Relaxed point defects in BaSm5Al3Si9ON20 (P1)

Each is one defect in a periodic cell, named by the atoms that it adds and removes. Nearby atoms may have rearranged, and its site needn't be the most stable one. Unless it was free, the lattice is the bulk crystal's, which may come from another functional.

One interstitial Na atom (Al6Ba2N40NaO2Si18Sm10, charge +1), relaxed in r2SCAN:
79
Lattice="0.0232 4.7631 -8.2443 6.0986 -9.5139 -0.0011 -6.1661 -4.7451 -8.2446" pbc="T T T"
N -1.316 -6.989 -15.255
N -4.608 -3.002 -14.758
Si -0.125 -6.441 -14.208
N -0.53 -4.771 -13.819
Sm -3.125 -4.735 -13.758
N -4.867 -0.123 -13.664
Al -4.568 -1.905 -13.313
Si -1.542 -1.842 -13.176
Si 0.011 -9.025 -12.687
N -0.074 -7.236 -12.597
N -2.993 -2.314 -12.452
N -2.991 -7.045 -12.325
Si -0.048 -4.281 -12.215
N -0.056 -2.485 -12.216
N 1.544 -4.761 -11.878
N -4.597 -4.729 -11.748
Al 1.58 -6.593 -11.638
Si -1.54 -6.69 -11.506
N -1.231 -5.006 -11.191
N 0.468 -9.498 -11.05
Sm -3.035 -0.032 -10.968
Si 0.003 -11.145 -10.642
Si 0.01 -1.691 -10.588
Sm -3.031 -3.597 -10.276
N -1.506 -7.713 -10.116
N -1.465 1.809 -10.065
N -1.554 -1.748 -9.981
N 1.296 -7.164 -9.9
Si 0.065 -8.316 -9.802
Na 0.858 -4.852 -9.756
Si 0.091 1.172 -9.727
N 1.26 -2.184 -9.517
N -4.852 -2.089 -9.541
Al -1.623 -10.539 -8.357
N -0.016 -9.3 -8.295
Sm -3.117 -7.17 -8.27
Sm 3.003 -7.111 -8.272
O 2.879 -4.756 -8.321
Al -1.582 -1.05 -8.308
N -3.163 -0.093 -8.314
N 2.96 -0.14 -8.318
Si 1.483 -10.494 -8.219
Ba -6.06 -4.825 -8.207
O -3.074 -4.774 -8.208
Si 1.52 -1.047 -8.204
N 0.024 0.164 -8.246
Ba -0.293 -4.774 -7.426
N -1.334 -2.194 -6.893
Si -0.072 -8.341 -6.776
Si 0 1.154 -6.747
N 1.425 -11.189 -6.642
N -1.344 -7.192 -6.561
N 4.844 -7.187 -6.611
N 1.464 -1.741 -6.618
N 1.464 -7.702 -6.531
Sm 3.085 -3.578 -6.261
Sm -3.177 -3.506 -6.175
Si -0.088 -1.671 -5.886
Sm 3.042 -9.467 -5.55
N -0.456 -0.005 -5.498
N 1.366 -4.866 -5.227
Al 1.562 -6.692 -5.027
Si 4.604 -6.601 -4.988
N -1.446 -4.882 -4.849
N 4.625 -4.892 -4.812
N 3.166 -7.164 -4.277
Si 0.073 -4.266 -4.32
N -0.032 -2.478 -4.269
N -2.928 -2.319 -4.088
N 6.081 -7.236 -3.986
Si -0.006 0.485 -3.871
Al 1.592 -1.794 -3.265
Si -1.51 -1.944 -3.221
N -1.229 -0.258 -2.905
Sm 3.065 -4.728 -2.815
N 0.438 -4.787 -2.709
Sm 3.195 -8.257 -2.116
N 4.599 -6.441 -1.802
N 1.307 -2.446 -1.571

One interstitial Na atom (Al6Ba2N40NaO2Si18Sm10, charge -1), loosely relaxed in r2SCAN:
79
Lattice="0.0232 4.7631 -8.2443 6.0986 -9.5139 -0.0011 -6.1661 -4.7451 -8.2446" pbc="T T T"
N -1.48 -6.718 -15.09
N -4.721 -2.935 -14.844
Si -0.149 -6.322 -14.135
Sm -3.145 -4.769 -13.777
N -0.462 -4.66 -13.746
N -4.85 -0.119 -13.609
Al -4.61 -1.93 -13.341
Si -1.55 -1.814 -13.228
Si 0.014 -8.979 -12.674
N -0.085 -7.18 -12.564
N -3.004 -2.39 -12.561
N -3.009 -7.036 -12.304
N -0.076 -2.436 -12.224
Si -0.048 -4.217 -12.105
N -4.654 -4.747 -11.795
N 1.522 -4.693 -11.729
Si -1.565 -6.664 -11.487
Al 1.569 -6.506 -11.533
N -1.295 -4.979 -11.189
N 0.427 -9.435 -11.037
Sm -3.052 -0.045 -11.029
Si 0.027 -11.087 -10.637
Si 0.001 -1.641 -10.609
Sm -3.095 -3.601 -10.331
N -1.542 1.743 -10.242
N -1.495 -7.662 -10.082
N -1.577 -1.79 -10.017
Si 0.078 -8.259 -9.776
N 1.332 -7.147 -9.827
N 1.266 -2.178 -9.553
N -4.714 -1.896 -9.608
Si 0.002 1.226 -9.588
N 2.906 -0.087 -8.384
Na -0.084 -12.491 -8.289
Al -1.668 -10.396 -8.316
N 0.013 -9.232 -8.264
Sm 3.154 -7.168 -8.271
Sm -3.077 -7.123 -8.275
O -3.163 -4.77 -8.297
Al -1.556 -1.152 -8.317
N 0.027 -0.049 -8.285
Si 1.547 -10.382 -8.198
O 3.142 -4.768 -8.229
Ba 0.076 -4.728 -8.17
Si 1.502 -1.07 -8.224
N -3.062 -0.088 -8.184
Ba 0.053 3.862 -8.081
N -1.246 -2.358 -6.977
Si -0.138 1.2 -6.949
N 1.335 -11.216 -6.705
Si -0.014 -8.261 -6.739
N -1.269 -7.099 -6.621
N 1.517 -1.768 -6.64
N 1.542 -7.687 -6.491
N 4.604 -7.318 -6.337
Sm -3.126 -3.557 -6.24
Sm 3.095 -3.594 -6.197
Si -0.066 -1.712 -5.956
N -0.453 -0.034 -5.605
Sm 3.062 -9.391 -5.475
N 1.267 -4.824 -5.338
Al 1.531 -6.617 -5.02
Si 4.516 -6.573 -4.827
N -1.546 -4.872 -4.781
N 4.628 -4.86 -4.763
Si 0.008 -4.257 -4.363
N -0.064 -2.472 -4.324
N -3.02 -2.249 -4.18
N 3.057 -6.975 -4.054
Si -0.056 0.469 -3.957
N 6.056 -7.225 -3.948
Si -1.568 -1.96 -3.335
Al 1.548 -1.815 -3.29
N 4.78 -9.771 -3.032
N 0.41 -4.749 -2.727
Sm 2.969 -4.722 -2.728
Sm 3.085 -8.331 -2.02
N 4.699 -6.527 -1.644
N 1.351 -2.515 -1.619

One interstitial Na atom (Al6Ba2N40NaO2Si18Sm10, charge -3), loosely relaxed in r2SCAN:
79
Lattice="0.0232 4.7631 -8.2443 6.0986 -9.5139 -0.0011 -6.1661 -4.7451 -8.2446" pbc="T T T"
N -1.275 -6.914 -15.149
N -4.73 -2.943 -14.874
Si -0.094 -6.328 -14.098
Sm -3.165 -4.66 -13.792
N -5.071 0.016 -13.784
N -0.503 -4.685 -13.708
Al -4.599 -1.752 -13.525
Si -0.053 -8.95 -12.646
N -0.081 -7.165 -12.512
N -3.087 -2.296 -12.548
N -2.952 -6.958 -12.334
Si 0.006 -4.213 -12.056
N 0.147 -2.521 -12.09
N -4.673 -4.762 -11.808
N 1.57 -4.79 -11.715
Si -1.537 -6.637 -11.451
Al 1.588 -6.579 -11.495
N -1.235 -4.97 -11.094
N 0.485 -9.446 -11.044
Sm -2.958 -0.115 -10.992
Si 0.03 -11.1 -10.614
Si 0.068 -1.711 -10.604
Sm -3.096 -3.562 -10.403
N -1.474 1.756 -10.203
N -1.493 -7.679 -10.073
N -1.515 -1.831 -9.985
Si 0.074 -8.287 -9.752
N 1.314 -7.157 -9.771
Si 0.07 1.144 -9.635
N 1.349 -2.155 -9.486
N -4.745 -1.911 -9.546
Ba -0.209 3.853 -8.532
O -3.563 -4.626 -8.432
Al -1.582 -10.499 -8.278
Al -1.515 -1.166 -8.307
N 0.074 -0.052 -8.278
Si 1.559 -10.366 -8.168
N 0.046 -9.265 -8.24
Sm 3.112 -7.217 -8.209
Sm -3.131 -6.95 -8.205
Ba 0.228 -4.751 -8.232
O 3.028 -4.788 -8.227
Si 1.566 -1.062 -8.158
N -3.028 -0.098 -8.236
N 2.999 -0.115 -8.228
Na 0.621 -12.815 -7.817
N -1.228 -2.363 -6.967
Si -0.143 1.257 -6.981
Si -0.008 -8.3 -6.7
N -1.233 -7.148 -6.733
N 1.444 -11.086 -6.598
N 1.536 -1.766 -6.579
N 1.556 -7.746 -6.448
N 4.65 -7.203 -6.362
Sm -3.058 -3.656 -6.209
Sm 3.137 -3.597 -6.164
Si -0.06 -1.711 -5.941
N -0.475 -0.013 -5.626
Si -2.119 -6.263 -5.527
Sm 3.061 -9.452 -5.422
N 1.313 -4.866 -5.328
Al 1.523 -6.676 -4.955
Si 4.526 -6.563 -4.796
N -1.516 -4.831 -4.776
N 4.545 -4.847 -4.613
Si 0.043 -4.316 -4.368
N -0.039 -2.5 -4.323
N 3.09 -7.073 -4.07
N -3.01 -2.353 -4.127
Si -0.057 0.487 -3.982
N 6.046 -7.217 -3.944
Si -1.547 -2.009 -3.343
Al 1.583 -1.83 -3.333
N -1.321 -0.294 -3.067
N 0.42 -4.799 -2.724
Sm 2.998 -4.71 -2.626
Sm 3.123 -8.309 -2.032
N 4.656 -6.438 -1.7
N 1.412 -2.599 -1.686

One interstitial Na atom (Al6Ba2N40NaO2Si18Sm10, charge -2, atomic moments summing to 0.5 μB), loosely relaxed in r2SCAN:
79
Lattice="0.0232 4.7631 -8.2443 6.0986 -9.5139 -0.0011 -6.1661 -4.7451 -8.2446" pbc="T T T"
N -1.292 -6.892 -15.166
N -4.688 -2.986 -14.808
Si -0.104 -6.328 -14.11
N -5.052 0.006 -13.787
Sm -3.122 -4.668 -13.742
N -0.506 -4.687 -13.709
Al -4.564 -1.747 -13.497
Si -0.059 -8.956 -12.677
N -0.093 -7.172 -12.527
N -3.063 -2.297 -12.513
N -2.953 -6.975 -12.347
N -2.985 2.307 -12.277
Si 0.015 -4.229 -12.061
N 0.172 -2.537 -12.078
N -4.669 -4.773 -11.749
N 1.578 -4.815 -11.725
Si -1.542 -6.635 -11.46
Al 1.571 -6.601 -11.491
N 0.457 -9.438 -11.066
N -1.246 -4.966 -11.109
Sm -2.986 -0.121 -10.981
Si 0.001 -11.096 -10.629
Si 0.07 -1.734 -10.595
Sm -3.103 -3.549 -10.368
N -1.521 -7.673 -10.081
N -1.401 1.807 -10.067
N -1.5 -1.805 -9.958
Si 0.037 -8.297 -9.763
N 1.259 -7.146 -9.77
Si 0.139 1.082 -9.776
N -4.759 -1.884 -9.565
N 1.329 -2.108 -9.439
Ba -0.198 3.917 -8.644
O -3.569 -4.645 -8.414
Al -1.601 -10.472 -8.292
Ba 0.191 -4.684 -8.293
Al -1.536 -1.099 -8.298
N -3.059 -0.069 -8.262
N 0.034 0.138 -8.253
Si 1.541 -10.357 -8.177
N 0.025 -9.262 -8.246
Sm 2.954 -7.183 -8.196
Sm -3.131 -6.973 -8.184
O 2.979 -4.8 -8.239
N 2.993 -0.071 -8.206
Si 1.566 -0.997 -8.137
Na 0.613 -12.8 -7.826
N -1.264 -2.291 -6.944
Si -0.058 1.142 -6.756
Si -0.022 -8.309 -6.705
N -1.23 -7.146 -6.73
N 1.437 -11.092 -6.606
N 1.506 -1.717 -6.569
N 4.768 -7.225 -6.528
N 1.544 -7.776 -6.44
Sm -3.06 -3.673 -6.202
Sm 3.128 -3.578 -6.202
Si -0.073 -1.727 -5.904
Si -2.11 -6.277 -5.511
N -0.471 -0.045 -5.53
Sm 3.047 -9.49 -5.408
N 1.337 -4.888 -5.347
Al 1.545 -6.698 -4.961
Si 4.572 -6.59 -4.909
N -1.503 -4.84 -4.783
N 4.553 -4.875 -4.711
Si 0.058 -4.342 -4.408
N -0.038 -2.531 -4.301
N 3.157 -7.16 -4.189
N 6.048 -7.227 -3.962
Si -0.057 0.479 -3.888
Si -1.545 -2.036 -3.29
Al 1.595 -1.84 -3.333
N -1.342 -0.333 -3.046
N 0.444 -4.839 -2.766
Sm 3.043 -4.689 -2.679
Sm 3.178 -8.275 -2.025
N 4.609 -6.332 -1.748
N 1.425 -2.62 -1.688

One interstitial Na atom (Al6Ba2N40NaO2Si18Sm10, atomic moments summing to 0.5 μB), loosely relaxed in r2SCAN:
79
Lattice="0.0232 4.7631 -8.2443 6.0986 -9.5139 -0.0011 -6.1661 -4.7451 -8.2446" pbc="T T T"
N -1.309 -7.009 -15.268
N -4.584 -2.967 -14.77
Si -0.117 -6.45 -14.228
N -0.509 -4.78 -13.838
Sm -3.112 -4.69 -13.763
N -4.861 -0.106 -13.667
Al -4.562 -1.887 -13.314
Si -1.543 -1.831 -13.144
Si -0.002 -9.044 -12.697
N -0.077 -7.251 -12.622
N -3.011 -7.048 -12.36
N -3.004 -2.29 -12.428
Si -0.06 -4.287 -12.224
N -0.052 -2.489 -12.194
N 1.513 -4.791 -11.838
Al 1.605 -6.626 -11.686
N -4.592 -4.715 -11.73
Si -1.555 -6.712 -11.561
N -1.292 -5.017 -11.264
N 0.443 -9.542 -11.068
Sm -3.05 0.013 -10.958
Si -0.022 -11.171 -10.642
Si 0.016 -1.665 -10.576
Sm -3.03 -3.577 -10.277
N -1.492 -7.753 -10.197
N 1.396 -7.305 -9.993
N -1.546 -1.734 -9.967
N -1.452 1.847 -10.047
Si 0.073 -8.344 -9.831
Na 0.594 -5.158 -9.763
Si 0.108 1.207 -9.715
N -4.875 -2.101 -9.535
N 1.285 -2.124 -9.521
Al -1.626 -10.553 -8.365
N 2.919 -9.595 -8.332
N -0.025 -9.298 -8.305
Sm -2.989 -7.109 -8.306
Sm 2.987 -7.11 -8.263
O 2.766 -4.774 -8.3
Al -1.585 -1.005 -8.311
N 2.984 -0.112 -8.3
Si 1.478 -10.498 -8.226
Ba -5.991 -4.841 -8.231
O -3.177 -4.729 -8.224
Si 1.535 -1.004 -8.199
N 0.034 0.192 -8.241
Ba -0.194 -4.628 -7.32
N -1.386 -2.097 -6.867
Si -0.08 -8.322 -6.785
N 1.437 -11.199 -6.65
Si 0.026 1.175 -6.743
N 4.846 -7.191 -6.618
N 1.464 -1.72 -6.628
N 1.458 -7.698 -6.524
N -1.371 -7.217 -6.499
Sm 3.077 -3.569 -6.247
Sm -3.15 -3.525 -6.197
Si -0.085 -1.668 -5.883
Sm 3.067 -9.491 -5.554
N -0.424 0.012 -5.492
N 1.45 -4.89 -5.105
Al 1.575 -6.717 -5.002
Si 4.601 -6.624 -4.989
N -1.432 -4.877 -4.803
N 4.614 -4.913 -4.826
N 3.18 -7.226 -4.279
Si 0.095 -4.246 -4.312
N -0.016 -2.454 -4.252
N -2.891 -2.296 -4.115
N 6.083 -7.237 -3.994
Si 0 0.493 -3.864
Al 1.603 -1.78 -3.26
Si -1.492 -1.923 -3.214
N -1.23 -0.237 -2.897
Sm 3.047 -4.759 -2.823
N 0.423 -4.757 -2.687
Sm 3.102 -8.308 -2.088
N 4.572 -6.485 -1.8
N 1.339 -2.428 -1.56

One interstitial Na atom (Al6Ba2N40NaO2Si18Sm10, charge +1), relaxed in HSE06:
79
Lattice="0.0232 4.7631 -8.2443 6.0986 -9.5139 -0.0011 -6.1661 -4.7451 -8.2446" pbc="T T T"
N -1.321 -6.995 -15.252
N -4.604 -3.007 -14.757
Si -0.13 -6.438 -14.209
N -0.543 -4.769 -13.822
Sm -3.138 -4.732 -13.752
N -4.861 -0.115 -13.666
Al -4.564 -1.902 -13.314
Si -1.541 -1.846 -13.171
Si 0.011 -9.027 -12.687
N -0.079 -7.237 -12.599
N -2.992 -2.325 -12.449
N -2.991 -7.048 -12.333
Si -0.056 -4.284 -12.217
N -0.058 -2.487 -12.216
N 1.539 -4.761 -11.881
N -4.595 -4.725 -11.754
Al 1.581 -6.598 -11.64
Si -1.54 -6.692 -11.513
N -1.241 -5.007 -11.194
N 0.477 -9.5 -11.052
Sm -3.023 -0.036 -10.96
Si 0.007 -11.143 -10.642
Si 0.015 -1.688 -10.588
Sm -3.026 -3.593 -10.284
N -1.508 -7.722 -10.126
N -1.465 1.802 -10.072
N -1.554 -1.744 -9.987
N 1.303 -7.173 -9.899
Si 0.066 -8.319 -9.807
Na 0.858 -4.86 -9.749
Si 0.095 1.174 -9.728
N 1.268 -2.179 -9.523
N -4.848 -2.091 -9.542
Al -1.625 -10.54 -8.356
N 2.933 -9.601 -8.323
N -0.013 -9.3 -8.297
Sm -3.123 -7.184 -8.27
Sm 2.996 -7.111 -8.272
O 2.903 -4.759 -8.316
Al -1.584 -1.049 -8.308
N 2.961 -0.132 -8.324
Si 1.481 -10.488 -8.222
Ba -6.063 -4.83 -8.205
O -3.088 -4.773 -8.208
Si 1.52 -1.04 -8.208
N 0.029 0.165 -8.247
Ba -0.324 -4.781 -7.406
N -1.339 -2.198 -6.89
Si -0.072 -8.341 -6.776
Si 0 1.155 -6.746
N 1.423 -11.181 -6.64
N -1.34 -7.189 -6.56
N 4.845 -7.185 -6.611
N 1.466 -1.73 -6.618
N 1.47 -7.713 -6.526
Sm 3.083 -3.573 -6.256
Sm -3.183 -3.49 -6.165
Si -0.09 -1.668 -5.888
Sm 3.029 -9.462 -5.543
N -0.465 -0.003 -5.501
N 1.365 -4.862 -5.23
Al 1.567 -6.692 -5.024
Si 4.607 -6.604 -4.984
N -1.446 -4.883 -4.841
N 4.623 -4.894 -4.805
N 3.17 -7.173 -4.271
Si 0.074 -4.266 -4.315
N -0.035 -2.476 -4.27
N -2.927 -2.321 -4.094
N 6.08 -7.237 -3.986
Si -0.009 0.482 -3.875
Al 1.595 -1.793 -3.264
Si -1.509 -1.944 -3.225
N -1.237 -0.254 -2.91
Sm 3.08 -4.726 -2.811
N 0.452 -4.786 -2.707
Sm 3.208 -8.251 -2.118
N 4.598 -6.439 -1.807
N 1.316 -2.448 -1.566

One interstitial Na atom (Al6Ba2N40NaO2Si18Sm10, atomic moments summing to 0.4 μB), relaxed in HSE06:
79
Lattice="0.0232 4.7631 -8.2443 6.0986 -9.5139 -0.0011 -6.1661 -4.7451 -8.2446" pbc="T T T"
N -1.313 -7.01 -15.265
N -4.583 -2.974 -14.766
Si -0.121 -6.444 -14.23
N -0.518 -4.775 -13.843
Sm -3.123 -4.682 -13.755
N -4.858 -0.098 -13.668
Al -4.56 -1.884 -13.313
Si -1.542 -1.832 -13.14
Si -0.003 -9.044 -12.694
N -0.082 -7.25 -12.625
N -3.011 -7.052 -12.368
N -3.004 -2.295 -12.423
Si -0.065 -4.289 -12.228
N -0.054 -2.49 -12.194
N 1.512 -4.789 -11.843
Al 1.605 -6.628 -11.689
N -4.591 -4.712 -11.736
Si -1.555 -6.712 -11.567
N -1.301 -5.015 -11.272
N 0.453 -9.54 -11.068
Sm -3.036 0.014 -10.951
Si -0.022 -11.166 -10.641
Si 0.019 -1.666 -10.576
Sm -3.024 -3.572 -10.285
N -1.495 -7.756 -10.201
N -1.453 1.841 -10.054
N 1.404 -7.31 -9.992
N -1.547 -1.732 -9.972
Si 0.074 -8.343 -9.833
Na 0.589 -5.166 -9.764
Si 0.11 1.206 -9.716
N -4.871 -2.099 -9.537
N 1.29 -2.127 -9.523
Al -1.63 -10.551 -8.364
N 2.918 -9.59 -8.34
N -0.021 -9.297 -8.307
Sm -2.997 -7.128 -8.305
Sm 2.98 -7.107 -8.264
O 2.796 -4.775 -8.294
Al -1.586 -1.008 -8.309
N 2.98 -0.106 -8.304
Si 1.475 -10.491 -8.229
Ba -5.992 -4.847 -8.231
O -3.177 -4.73 -8.221
Si 1.533 -1.002 -8.201
N 0.039 0.192 -8.24
Ba -0.213 -4.646 -7.296
N -1.39 -2.108 -6.865
Si -0.079 -8.318 -6.788
Si 0.025 1.172 -6.739
N 1.436 -11.189 -6.649
N 4.849 -7.19 -6.619
N 1.461 -1.72 -6.628
N 1.465 -7.704 -6.523
N -1.371 -7.213 -6.499
Sm 3.089 -3.566 -6.239
Sm -3.16 -3.508 -6.193
Si -0.089 -1.665 -5.883
Sm 3.056 -9.483 -5.546
N -0.437 0.011 -5.492
N 1.449 -4.882 -5.112
Al 1.581 -6.716 -5.001
Si 4.603 -6.627 -4.987
N -1.43 -4.876 -4.8
N 4.613 -4.915 -4.819
N 3.185 -7.236 -4.276
Si 0.097 -4.248 -4.303
N -0.02 -2.455 -4.253
N -2.89 -2.296 -4.126
N 6.081 -7.238 -3.992
Si -0.005 0.49 -3.867
Al 1.605 -1.781 -3.26
Si -1.493 -1.925 -3.219
N -1.237 -0.237 -2.902
Sm 3.059 -4.759 -2.823
N 0.438 -4.76 -2.683
Sm 3.111 -8.305 -2.087
N 4.569 -6.481 -1.805
N 1.344 -2.429 -1.556

One interstitial Na atom (Al6Ba2N40NaO2Si18Sm10, charge -1), loosely relaxed in HSE06:
79
Lattice="0.0232 4.7631 -8.2443 6.0986 -9.5139 -0.0011 -6.1661 -4.7451 -8.2446" pbc="T T T"
N -1.483 -6.718 -15.089
N -4.727 -2.938 -14.855
Si -0.151 -6.316 -14.136
Sm -3.159 -4.768 -13.772
N -0.475 -4.656 -13.749
N -4.847 -0.116 -13.613
Al -4.61 -1.933 -13.346
Si -1.549 -1.82 -13.224
Si 0.015 -8.979 -12.674
N -0.087 -7.179 -12.565
N -3.004 -2.399 -12.56
N -3.009 -7.035 -12.31
N -0.078 -2.436 -12.223
Si -0.05 -4.219 -12.11
N -4.652 -4.745 -11.805
N 1.526 -4.688 -11.738
Si -1.563 -6.664 -11.493
Al 1.573 -6.504 -11.534
N -1.298 -4.977 -11.193
N 0.439 -9.433 -11.039
Sm -3.039 -0.05 -11.024
Si 0.026 -11.082 -10.637
Si 0.003 -1.638 -10.607
Sm -3.088 -3.6 -10.337
N -1.542 1.737 -10.246
N -1.496 -7.669 -10.089
N -1.58 -1.788 -10.025
Si 0.082 -8.258 -9.778
N 1.337 -7.145 -9.822
N 1.27 -2.186 -9.556
N -4.716 -1.898 -9.608
Si 0.002 1.225 -9.584
N 2.901 -0.082 -8.391
Na -0.088 -12.501 -8.291
Al -1.67 -10.39 -8.316
N 0.02 -9.229 -8.265
Sm 3.147 -7.174 -8.267
Sm -3.072 -7.132 -8.285
O -3.15 -4.777 -8.298
Al -1.56 -1.156 -8.319
N 0.029 -0.055 -8.287
Si 1.544 -10.378 -8.197
O 3.148 -4.761 -8.223
Ba 0.061 -4.722 -8.155
Si 1.502 -1.074 -8.227
N -3.063 -0.081 -8.191
Ba 0.064 3.852 -8.068
N -1.253 -2.362 -6.973
Si -0.15 1.195 -6.951
N 1.34 -11.207 -6.699
Si -0.014 -8.261 -6.738
N -1.271 -7.101 -6.621
N 1.517 -1.763 -6.637
N 1.546 -7.693 -6.486
N 4.602 -7.312 -6.336
Sm -3.125 -3.554 -6.229
Sm 3.097 -3.589 -6.189
Si -0.071 -1.71 -5.957
N -0.466 -0.036 -5.606
Sm 3.057 -9.379 -5.468
N 1.271 -4.817 -5.336
Al 1.535 -6.613 -5.018
Si 4.517 -6.572 -4.819
N -1.547 -4.876 -4.772
N 4.626 -4.857 -4.758
Si 0.009 -4.26 -4.358
N -0.067 -2.472 -4.324
N -3.018 -2.248 -4.188
N 3.058 -6.982 -4.048
Si -0.06 0.467 -3.962
N 6.052 -7.226 -3.947
Si -1.567 -1.961 -3.339
Al 1.549 -1.815 -3.286
N 4.774 -9.77 -3.037
N 0.422 -4.748 -2.724
Sm 2.98 -4.726 -2.727
Sm 3.092 -8.333 -2.025
N 4.694 -6.519 -1.65
N 1.352 -2.513 -1.608

One interstitial Na atom (Al6Ba2N40NaO2Si18Sm10, charge -2, atomic moments summing to 0.4 μB), relaxed in HSE06:
79
Lattice="0.0232 4.7631 -8.2443 6.0986 -9.5139 -0.0011 -6.1661 -4.7451 -8.2446" pbc="T T T"
N -1.296 -6.895 -15.165
N -4.686 -2.991 -14.802
Si -0.107 -6.326 -14.112
N -5.04 0.012 -13.778
Sm -3.135 -4.663 -13.74
N -0.518 -4.686 -13.711
Al -4.558 -1.745 -13.496
Si -0.059 -8.958 -12.674
N -0.098 -7.174 -12.53
N -3.06 -2.297 -12.509
N -2.954 -6.973 -12.35
N -2.983 2.29 -12.28
Si 0.016 -4.234 -12.066
N 0.187 -2.543 -12.065
N -4.67 -4.768 -11.75
N 1.582 -4.823 -11.743
Si -1.539 -6.635 -11.465
Al 1.574 -6.608 -11.492
N 0.464 -9.438 -11.064
N -1.247 -4.965 -11.112
Sm -2.977 -0.134 -10.985
Si -0.004 -11.093 -10.628
Si 0.076 -1.732 -10.589
Sm -3.101 -3.544 -10.375
N -1.526 -7.677 -10.088
N -1.4 1.801 -10.069
N -1.502 -1.8 -9.962
Si 0.035 -8.297 -9.766
N 1.255 -7.143 -9.764
Si 0.142 1.083 -9.78
N -4.766 -1.889 -9.564
N 1.329 -2.108 -9.43
Ba -0.224 3.908 -8.669
O -3.506 -4.643 -8.427
Al -1.607 -10.47 -8.291
Ba 0.189 -4.677 -8.298
Al -1.541 -1.094 -8.298
N -3.069 -0.06 -8.279
N 0.035 0.145 -8.252
Si 1.534 -10.353 -8.18
N 0.026 -9.26 -8.247
Sm 2.931 -7.191 -8.187
Sm -3.135 -6.97 -8.168
O 2.99 -4.797 -8.238
N 2.99 -0.062 -8.204
Si 1.563 -0.988 -8.132
Na 0.616 -12.809 -7.828
N -1.269 -2.29 -6.942
Si -0.027 -8.311 -6.704
N -1.24 -7.151 -6.733
Si -0.06 1.142 -6.749
N 1.438 -11.083 -6.604
N 1.505 -1.705 -6.562
N 4.774 -7.216 -6.54
N 1.541 -7.78 -6.437
Sm -3.049 -3.695 -6.194
Sm 3.129 -3.575 -6.19
Si -0.078 -1.721 -5.903
Si -2.111 -6.279 -5.513
N -0.484 -0.041 -5.528
Sm 3.033 -9.49 -5.393
N 1.351 -4.884 -5.34
Al 1.551 -6.701 -4.952
Si 4.577 -6.596 -4.911
N -1.496 -4.843 -4.789
N 4.552 -4.878 -4.712
Si 0.066 -4.344 -4.406
N -0.042 -2.532 -4.302
N 3.166 -7.179 -4.192
N 6.04 -7.23 -3.959
Si -0.065 0.477 -3.886
Si -1.545 -2.045 -3.294
Al 1.595 -1.838 -3.33
N -1.352 -0.341 -3.052
N 0.456 -4.839 -2.764
Sm 3.059 -4.676 -2.676
Sm 3.186 -8.268 -2.036
N 4.596 -6.312 -1.756
N 1.423 -2.611 -1.676

One interstitial Na atom (Al6Ba2N40NaO2Si18Sm10, charge -3), relaxed in HSE06:
79
Lattice="0.0232 4.7631 -8.2443 6.0986 -9.5139 -0.0011 -6.1661 -4.7451 -8.2446" pbc="T T T"
N -1.276 -6.917 -15.146
N -4.744 -2.943 -14.879
Si -0.097 -6.323 -14.099
Sm -3.187 -4.65 -13.797
N -5.062 0.024 -13.778
N -0.514 -4.681 -13.712
Al -4.603 -1.752 -13.526
Si -0.053 -8.948 -12.645
N -3.089 -2.305 -12.55
N -0.084 -7.162 -12.512
N -2.955 -6.96 -12.333
Si 0.001 -4.213 -12.061
N 0.147 -2.52 -12.09
N -4.672 -4.757 -11.819
N 1.57 -4.789 -11.727
Si -1.537 -6.635 -11.454
Al 1.593 -6.579 -11.497
N -1.24 -4.966 -11.1
N 0.488 -9.442 -11.044
Sm -2.947 -0.127 -10.989
Si 0.028 -11.095 -10.617
Si 0.071 -1.709 -10.603
Sm -3.091 -3.56 -10.404
N -1.475 1.749 -10.206
N -1.497 -7.678 -10.075
N -1.519 -1.824 -9.994
Si 0.073 -8.284 -9.755
N 1.318 -7.157 -9.769
Si 0.068 1.14 -9.629
N 1.347 -2.167 -9.484
N -4.747 -1.911 -9.549
Ba -0.211 3.848 -8.537
O -3.522 -4.634 -8.441
Al -1.586 -10.502 -8.277
Al -1.517 -1.173 -8.307
N 0.078 -0.063 -8.278
Si 1.554 -10.36 -8.171
N 0.048 -9.262 -8.243
Sm 3.107 -7.235 -8.203
Sm -3.136 -6.944 -8.188
Ba 0.249 -4.758 -8.22
O 3.032 -4.781 -8.228
Si 1.566 -1.067 -8.159
N -3.03 -0.095 -8.244
N 2.994 -0.113 -8.233
Na 0.636 -12.814 -7.819
N -1.229 -2.375 -6.966
Si -0.162 1.251 -6.987
Si -0.009 -8.3 -6.702
N -1.234 -7.146 -6.738
N 1.444 -11.077 -6.597
N 1.536 -1.762 -6.575
N 1.556 -7.749 -6.448
N 4.644 -7.195 -6.363
Sm -3.042 -3.676 -6.195
Sm 3.142 -3.588 -6.149
Si -0.065 -1.71 -5.942
N -0.493 -0.018 -5.624
Si -2.122 -6.269 -5.524
Sm 3.048 -9.444 -5.417
N 1.32 -4.858 -5.331
Al 1.528 -6.673 -4.953
Si 4.528 -6.562 -4.792
N -1.513 -4.836 -4.77
N 4.544 -4.845 -4.608
Si 0.049 -4.317 -4.364
N -0.043 -2.501 -4.323
N 3.094 -7.079 -4.068
N -3.005 -2.351 -4.136
Si -0.063 0.487 -3.985
N 6.043 -7.216 -3.944
Si -1.544 -2.011 -3.345
Al 1.581 -1.828 -3.327
N -1.319 -0.296 -3.059
N 0.438 -4.798 -2.722
Sm 3.013 -4.707 -2.618
Sm 3.119 -8.303 -2.046
N 4.652 -6.438 -1.704
N 1.406 -2.59 -1.669
